Relaxed structures: amorphous Si93Al7 oxynitride with 48% N

A learned potential made each cell by melting and quenching, and DFT then relaxed it at 0 K.

A cell of the glass, with its volume free (Al3N29O31Si35), relaxed in r2SCAN+rVV10:
98
Lattice="10.6817 0 0 0 10.6817 0 0 0 10.6817" pbc="T T T"
Si 8.004 1.699 0.1
Si 8.58 6.499 0.073
N 9.718 4.967 0.279
N 0.549 8.11 0.386
N 7.695 8.069 0.419
Si 4.053 1.479 0.713
N 7.756 0.212 0.917
O 7.955 3.016 1.036
N 3.062 0.141 1.137
Si 9.363 3.717 1.42
N 4.392 2.818 1.511
N 3.038 7.844 1.733
O 10.308 2.414 1.751
Si 1.195 7.607 1.774
O 8.493 6.617 2.012
O 5.714 6.841 2.017
Si 7.137 7.681 1.981
N 0.658 6.046 2.274
Si 3.278 9.625 2.324
O 1.823 3.476 2.569
Si 3.482 3.498 2.712
Si 4.203 6.733 2.729
O 4.862 9.63 2.655
Al 7.747 10.588 2.703
O 0.006 -0.001 2.937
O 9.248 4.438 2.894
N 3.364 5.268 2.92
Si 9.737 5.989 2.922
Si 10.118 1.51 3.089
Si 1.615 4.989 3.156
O 0.693 8.32 3.164
N 7.161 8.866 3.24
O 8.557 1.247 3.418
N 2.5 9.981 3.843
Si 5.553 8.824 3.943
Si 0.79 9.704 3.965
O 3.649 2.819 4.183
O 0.324 2.068 4.322
O 9.663 6.773 4.331
N 4.604 7.386 4.258
N 0.732 4.829 4.696
O 6.319 1.353 4.994
N 5.077 9.643 5.319
Si 3.33 9.964 5.345
Si 0.592 3.254 5.357
Si 10.476 6.071 5.568
N 0.23 9.585 5.626
Si 3.392 2.503 5.735
Si 5.268 0.5 5.938
Al 3.741 7.211 5.892
O 8.467 0.361 5.982
N 3.606 0.848 6.001
Si 7.322 1.469 6.314
O 9.963 3.245 6.294
N 1.884 2.956 6.41
N 2.794 8.726 6.359
O 4.562 3.326 6.516
N 0.926 6.878 6.543
N 9.052 5.768 6.59
Si 1.155 8.56 6.719
Si 9.57 10.064 6.66
N 7.476 3.054 6.888
Si 8.798 4.12 6.911
N 3.426 5.809 7.041
O 8.85 8.605 7.071
N 6.095 0.777 7.361
Si 4.284 4.44 7.671
Si 8.555 7.109 7.71
O 10.153 0.44 7.757
Si 1.85 6.087 7.843
Si 1.685 3.372 8.077
O 6.963 6.998 8.117
O 0.625 8.758 8.23
N 0.727 4.784 8.283
Si 7 3.395 8.537
N 5.789 4.612 8.494
O 8.704 4.102 8.623
O 3.167 3.729 8.655
Si 5.832 0.711 9.031
O 0.973 2.289 8.967
Si 0.014 1.023 9.178
N 9.381 6.688 9.169
Si 10.05 5.108 9.304
Si 6.151 6.114 9.286
O 2.176 6.691 9.274
O 6.603 10.005 9.461
N 6.818 2.053 9.568
O 3.364 9.1 9.629
O 9.33 9.586 9.729
N 4.229 0.951 9.76
Si 0.245 9.096 9.81
O 4.865 6.799 9.893
N 1.109 10.623 9.886
O 9.431 1.635 9.986
Si 2.816 10.494 10.106
Al 3.341 7.514 10.243
O 7.203 5.638 10.432
Si 7.854 9.606 10.447

A cell of the glass, with its volume free (Al2N28O31Si35), relaxed in r2SCAN+rVV10:
96
Lattice="10.7739 0 0 0 10.7739 0 0 0 10.7739" pbc="T T T"
N 3.705 10.501 0.004
O 10.572 2.887 0.085
O 4.003 5.105 0.051
O 4.026 7.594 0.199
Si 1.921 10.275 0.304
Si 7.343 7.709 0.419
Si 9.464 5.788 0.458
O 1.746 6.303 0.471
O 5.74 1.394 0.73
Si 4.104 1.247 0.844
Si 3.315 6.311 0.834
Al 4.72 9.038 0.817
N 1.401 8.839 0.933
O 8.52 6.889 1.194
N 6.518 8.844 1.314
O 1.418 0.623 1.401
Si 0.234 3.357 1.59
N 10.151 4.866 1.681
O 1.825 3.748 1.76
Si 0.229 8.642 1.994
O 3.822 1.011 2.411
N 3.387 5.956 2.528
N 10.13 9.955 2.644
O 10.71 2.112 2.699
N 4.262 8.815 2.743
Si 0.497 0.558 2.757
O 10.701 7.312 2.757
Si 2.289 4.668 3.042
Si 6.194 8.824 2.988
Si 10.18 5.774 3.202
N 6.041 7.135 3.442
Si 4.323 7.167 3.381
Al 4.128 10.53 3.629
N 5.971 10.345 3.824
N 0.808 5.099 3.886
O 7.967 8.532 3.864
N 8.767 5.795 3.982
Si 9.136 9.693 4.049
O 1.237 10.69 4.147
Si 7.512 6.762 4.246
O 8.444 0.398 4.252
O 2.683 3.685 4.325
Si 6.913 0.578 4.69
O 3.839 7.028 4.914
Si 1.34 4.185 5.229
O 1.561 8.042 5.316
O 3.605 10.77 5.284
Si 0.935 9.58 5.416
N 9.979 9.48 5.522
O 6.991 6.494 5.774
Si 2.581 6.883 5.895
N 6.548 1.536 5.952
O 0.413 3.085 5.976
N 1.963 5.34 6.3
Si 3.215 10.645 6.823
N 1.606 10.061 6.922
O 10.102 0.885 7.018
Si 9.461 10.174 7.069
Si 7.295 6.552 7.319
Si 6.865 0.954 7.425
Si 10.637 2.407 7.4
N 3.507 6.799 7.447
N 7.766 10.257 7.588
O 8.808 7.009 7.667
Si 4.629 7.959 7.74
N 4.236 9.559 7.712
Si 2.731 5.252 7.827
N 6.264 7.807 7.902
N 3.5 0.998 8.066
O 6.94 5.224 8.176
O 1.242 2.385 8.303
N 9.398 3.089 8.255
N 10.188 9.164 8.257
N 3.569 3.885 8.402
Si 1.054 9.487 8.451
Si 6.998 9.147 8.749
N 6.014 1.181 8.845
Si 2.783 2.341 8.754
O 1.54 5.496 8.883
Si 9.402 7.82 8.963
O 1.661 8.081 9.029
Si 4.583 10.74 9.022
O 1.318 10.605 9.603
O 5.75 9.647 9.688
Si 6.929 5.016 9.781
Si 1.157 6.742 9.82
N 8.092 8.466 9.833
Si 9.287 3.022 9.864
Si 4.294 3.817 9.978
N 10.248 6.764 10.022
N 6.002 3.66 10.108
Si 6.533 2.032 10.238
O 8.524 4.649 10.327
N 3.469 2.377 10.432
O 8.129 2.05 10.495
O 6.545 6.382 10.544

A cell of the glass, with its volume free (Al3N29O31Si35), relaxed in r2SCAN+rVV10:
98
Lattice="10.5267 0 0 0 10.5267 0 0 0 10.5267" pbc="T T T"
N 5.381 0.564 0.016
Si 1.322 0.023 0.105
N 3.404 2.372 0.063
O 9.158 3.947 0.073
Si 7.081 1.082 0.161
N 8.039 10.118 0.349
Si 0.643 7.936 0.517
O 1.218 4.17 0.586
O 4.047 9.145 1.011
N 4.596 6.377 1.051
O 0.627 6.451 1.129
O 1.419 1.224 1.153
Si 3.489 7.656 1.168
O 0.986 9.359 1.173
N 7.48 2.143 1.321
Si 8.356 3.513 1.458
N 7.254 7.593 1.513
Si 4.934 10.404 1.52
Si 2.831 1.933 1.632
Si 7.597 9.163 1.781
N 7.228 4.757 2.042
Si 6.351 6.337 1.952
Si 0.881 3.987 2.261
O 6.245 9.971 2.322
N 3.954 0.962 2.469
O 2.266 3.145 2.539
N 9.859 3.314 2.506
O 2.73 7.738 2.614
O 4.922 3.293 3.019
O 8.757 9.402 2.955
Si 6.168 4.303 3.305
O 0.953 5.181 3.353
N 5.619 5.917 3.504
Si 4.635 1.88 3.761
Si 9.895 2.488 4.008
Si 2.652 8.457 4.091
N 8.639 1.365 4.184
O 0.822 1.74 4.213
O 2.399 10.054 4.206
O 5.984 1.16 4.293
Si 8.925 10.189 4.353
O 3.091 5.555 4.708
Si 1.508 5.917 4.672
Si 4.536 6.324 4.711
N 6.755 3.657 4.803
N 1.37 7.636 4.834
N 4.209 8.051 4.797
Si 7.217 1.995 4.886
Si 1.293 0.413 5.034
O 10.457 10.04 5.009
O 3.814 2.102 5.174
N 9.652 3.406 5.439
N 7.934 9.777 5.637
Si 6.648 4.747 6.132
O 8.084 5.566 6.099
N 0.506 5.762 6.087
Si 4.916 8.849 6.12
N 5.267 5.786 6.181
O 4.615 10.382 6.195
Si 9.602 4.905 6.276
Si 0.474 7.512 6.326
Si 3.687 1.168 6.516
O 9.384 7.684 6.462
N 2.013 0.753 6.593
N 7.486 1.867 6.639
N 6.313 8.11 6.825
Si 8.005 8.512 6.756
Si 9.154 2.667 6.895
Al 8.355 0.293 7.092
O 9.878 1.267 7.344
Si 5.257 6.921 7.48
O 3.977 8.083 7.503
O 1.218 8.255 7.565
N 6.47 3.973 7.689
N 9.434 4.023 7.804
Si 6.292 2.296 7.914
N 4.595 1.692 7.984
Al 1.021 1.045 8.132
N 8.384 9.419 8.187
Al 2.568 8.597 8.608
O 1.379 2.626 8.828
Si 6.541 5.003 9.041
N 5.406 6.284 8.963
O 7.221 1.665 9.102
O 0.236 5.692 9.242
O 7.987 5.708 9.225
Si 9.373 4.829 9.289
N 2.601 10.467 9.386
O 0.034 0.083 9.548
Si 4.07 1.1 9.587
N 2.904 4.982 9.652
Si 9.071 9.529 9.689
Si 2.267 3.404 9.9
O 9.863 8.176 10.144
O 5.65 4.244 10.209
Si 4.484 5.444 10.173
Si 1.48 5.796 10.303
N 2.25 7.539 10.253

A cell of the glass, with its volume free (Al3N29O31Si35), relaxed in r2SCAN+rVV10:
98
Lattice="10.7646 0 0 0 10.7646 0 0 0 10.7646" pbc="T T T"
Si 6.309 1.329 0.122
O 8.525 6.203 0.24
Si 7.997 9.511 0.207
O 10.477 7.904 0.273
O 6.841 10.599 0.321
O 0.026 2.495 0.366
Si 0.045 9.514 0.366
N 3.039 8.499 0.631
N 5.97 6.638 0.754
Si 9.353 7.237 1.218
Al 4.394 7.44 1.247
Si 5.55 5.062 1.269
N 5.798 1.88 1.635
N 3.778 5.581 1.57
N 8.161 8.483 1.569
N 2.697 0.518 1.824
Si 10.129 2.897 1.808
O 8.531 3.222 1.777
Si 2.417 9.564 1.853
N 0.696 9.806 1.902
O 0.198 4.238 2.33
Si 7.085 2.743 2.412
Al 4.223 1.268 2.472
O 5.412 8.329 2.547
N 6.323 4.339 2.627
Si 1.095 0.593 2.733
N 9.952 6.815 2.714
N 10.365 1.551 2.805
Si 7.082 8.262 2.835
Si 0.162 5.532 3.312
Si 3.228 5.487 3.289
N 2.99 8.754 3.349
O 5.134 10.621 3.269
N 7.642 1.542 3.552
N 1.712 6.332 3.618
O 2.829 4.001 3.726
N 7.359 6.826 3.707
O 7.317 9.593 3.75
Si 4.558 9.15 3.773
Si 6.624 0.286 3.97
O 4.124 1.902 4.048
Si 6.406 5.421 3.964
N 4.716 6.045 4.139
Si 9.309 1.367 4.21
Si 9.019 6.813 4.178
N 1.577 0.541 4.29
Si 1.971 7.863 4.483
N 9.758 5.332 4.625
Si 3.352 2.977 4.897
O 9.344 2.716 5.148
O 9.172 7.979 5.244
O 0.909 8.84 5.188
N 9.629 10.694 5.155
N 5.112 8.675 5.314
N 7.138 4.584 5.384
Si 0.671 10.526 5.373
O 6.19 0.434 5.508
Si 8.927 4.216 5.605
Si 4.516 7.037 5.582
O 2.924 7.327 5.727
O 4.553 3.645 5.754
O 2.125 2.738 5.921
Si 8.983 9.348 6.1
Si 5.969 9.819 6.338
Si 5.753 4.429 6.428
O 7.446 9.297 6.647
N 5.122 6.074 6.812
N 1.038 0.35 6.968
O 9.48 4.368 7.137
Si 1.81 1.848 7.258
N 1.161 5.733 7.526
O 9.827 9.216 7.471
O 5.155 10.269 7.623
O 3.296 1.488 7.84
Si 0.128 4.495 7.97
N 5.806 4.039 8.085
Al 0.325 10.06 8.203
N 0.932 2.901 8.328
Si 2.335 6.453 8.314
Si 5.223 5.656 8.461
Si 4.33 0.521 8.591
O 2.529 8.028 8.578
O 6.565 6.322 9.02
N 3.641 5.762 9.24
Si 5.877 3.124 9.474
N 5.234 1.535 9.566
O 10.592 4.65 9.605
O 3.692 10.204 9.569
Si 2.59 9.101 9.848
N 1.059 9.826 9.818
O 7.525 8.436 9.858
Si 0.766 3.363 9.985
O 7.249 2.582 10.25
Si 7.19 6.913 10.369
O 2.194 3.848 10.676
N 5.075 4.11 10.687
Si 3.491 4.771 10.675
O 9.4 10.276 10.731

A cell of the glass, with its volume free (Al2N28O31Si35), relaxed in r2SCAN+rVV10:
96
Lattice="10.3173 0 0 0 10.3173 0 0 0 10.3173" pbc="T T T"
O 8.827 0.523 0.011
N 4.546 8.797 0.047
Si 4.952 0.171 0.137
O 10.004 8.098 0.096
O 6.267 6.593 0.171
Si 10.014 1.699 0.678
O 9.977 5.567 0.987
Si 5.782 7.917 0.993
N 7.184 8.886 1.032
N 3.082 6.237 1.315
O 0.799 0.857 1.521
N 9.337 2.914 1.676
O 7.388 4.874 1.709
N 5.358 0.382 1.81
Si 9.026 4.584 1.81
Si 6.926 10.022 2.254
O 8.035 0.836 2.512
Si 3.974 6.39 2.649
N 5.331 7.548 2.629
O 3.491 2.394 2.756
Si 4.164 0.914 2.924
Si 6.436 4.708 3.04
Si 1.136 0.435 3.053
N 4.737 4.825 3.123
Al 8.303 2.363 3.221
N 2.778 10.126 3.206
O 9.19 4.862 3.416
O 10.202 9.761 3.465
O 6.945 3.33 3.725
N 7.32 9.2 3.737
Si 3.633 3.672 3.787
O 6.863 6.05 4.031
N 3.068 7.077 3.99
O 0.944 1.73 4.055
O 2.273 4.56 4.057
Si 6.25 7.911 4.106
O 5.191 1.039 4.211
Si 3.024 8.754 4.293
Si 8.814 9.9 4.378
N 0.456 6.514 4.729
O 4.642 8.959 4.79
Si 9.639 5.241 4.912
Si 2.092 5.973 4.855
N 8.795 1.398 5.085
Si 0.17 2.219 5.405
N 3.887 3.033 5.371
O 10.232 3.803 5.401
Si 5.038 0.101 5.504
Si 0.416 7.994 5.599
N 1.881 8.958 5.579
Si 6.814 5.97 5.715
N 9.313 8.964 5.707
N 6.559 7.616 5.812
O 5.508 5.059 6.051
N 8.438 5.633 6.108
N 6.525 10.279 6.304
N 3.673 0.472 6.401
Si 7.494 1.369 6.386
Si 5.051 3.558 6.514
O 2.303 5.928 6.501
Si 3.049 2.103 6.604
N 1.246 1.953 6.741
N 6.588 2.764 6.801
Si 6.725 8.73 7.134
Si 2.613 9.617 7.104
N 0.308 7.591 7.268
Si 9.503 8.865 7.434
O 8.267 1.206 7.816
N 3.982 2.993 7.803
Si 8.535 5.382 7.812
Si 1.775 6.88 7.777
O 8.962 3.796 7.898
N 2.863 8.201 7.975
O 5.411 8.406 7.961
O 10.249 10.171 8.011
Si 0.868 1.138 8.246
Si 7.383 3.432 8.205
N 6.888 5.081 8.339
N 8.038 8.714 8.251
O 2.273 0.347 8.396
Si 4.225 7.886 8.918
O 9.166 6.226 8.965
N 4.172 6.162 9.069
Si 7.654 1.118 9.326
N 1.48 6.17 9.306
O 6.247 0.385 9.444
O 0.4 2.012 9.537
Si 3.99 3.024 9.533
Si 5.674 5.454 9.491
O 7.413 2.672 9.646
O 5.267 3.947 10.021
O 4.02 1.491 10.136
O 2.746 3.913 10.068
Si 0.001 6.554 10.059
Al 8.49 8.868 10.115
Si 2.869 5.58 10.161

A cell of the glass, with its volume free (Al3N29O31Si35), relaxed in r2SCAN+rVV10:
98
Lattice="10.6516 0 0 0 10.6516 0 0 0 10.6516" pbc="T T T"
O 10.464 4.086 0.053
N 4.759 3.183 0.23
N 6.704 0.985 0.507
O 2.595 1.588 0.469
N 8.502 9.955 0.53
Si 9.301 8.441 0.926
Si 4.559 4.8 0.957
Si 3.446 0.35 1.059
Si 5.565 2.07 1.206
Si 7.282 4.366 1.259
O 6.066 5.424 1.389
O 2.464 9.841 1.527
Si 10.376 4.395 1.624
Si 7.481 0.052 1.691
N 0.183 8.416 1.843
O 8.767 4.596 1.885
N 3.344 4.503 1.984
O 8.275 7.865 2.094
O 0.178 0.497 2.169
N 4.588 0.955 2.191
O 0.504 3.099 2.248
N 6.577 3.073 2.151
N 0.648 5.669 2.154
Si 1.06 9.79 2.293
O 8.339 1.259 2.71
Si 2.249 5.295 2.828
N 6.592 9.816 2.898
Si 0.642 7.156 2.977
N 2.384 6.983 3.316
Si 9.778 0.636 3.427
Si 7.221 2.371 3.486
Si 7.888 8.764 3.463
Si 5.328 0.208 3.573
Si 1.131 2.746 3.708
O 1.526 9.773 3.874
N 9.256 9.777 3.86
O 2.322 1.646 4.018
O 6.181 1.436 4.263
N 1.622 4.325 4.343
N 10.401 1.947 4.388
O 8.039 3.287 4.476
N 10.62 6.997 4.559
Si 2.501 0.144 4.676
Si 3.4 6.921 4.665
O 7.917 7.929 4.831
N 4.18 10.334 4.772
N 4.276 5.589 4.907
Al 9.619 8.465 5.187
Si 9.399 2.971 5.3
Si 0.573 5.553 5.309
Al 3.076 4.571 5.717
N 9.98 4.478 5.847
N 3.129 8.094 5.888
Si 4.265 9.301 6.224
O 2.048 10.645 6.248
O 5.777 8.742 6.422
O 10.241 9.506 6.444
O 7.569 10.602 6.416
N 1.771 5.783 6.516
O 3.499 3.046 6.616
N 9.034 2.118 6.677
O 6.176 2.033 7.046
Si 7.633 1.355 7.234
Si 2.464 7.191 7.24
Si 6.959 9.403 7.295
Si 0.871 9.944 7.268
Si 9.394 4.71 7.421
Si 4.826 2.704 7.658
O 7.88 4.259 7.72
O 8.056 8.343 7.746
O 3.964 9.799 7.774
Al 2.306 1.983 7.912
N 9.531 6.271 8.007
O 3.808 6.696 8.035
N 0.722 0.91 8.082
Si 9.929 1.806 8.105
N 1.255 8.269 8.071
O 10.368 3.576 8.335
O 5.396 4.087 8.319
N 3.967 1.7 8.693
N 8.474 1.186 8.809
Si 8.222 7.129 8.798
N 6.463 10.16 8.79
Si 6.82 4.623 8.891
Si 0.118 7.155 8.912
N 6.67 6.333 8.995
N 2.155 3.382 9.209
Si 4.916 6.728 9.233
Si 4.839 9.752 9.169
O 1.086 5.916 9.378
Si 0.839 4.305 9.503
O 4.949 8.239 9.723
Si 7.6 0.218 9.909
N 9.448 7.638 10.033
Si 3.381 2.58 10.072
O 7.434 4.042 10.292
O 4.26 5.764 10.33
O 4.266 10.432 10.473
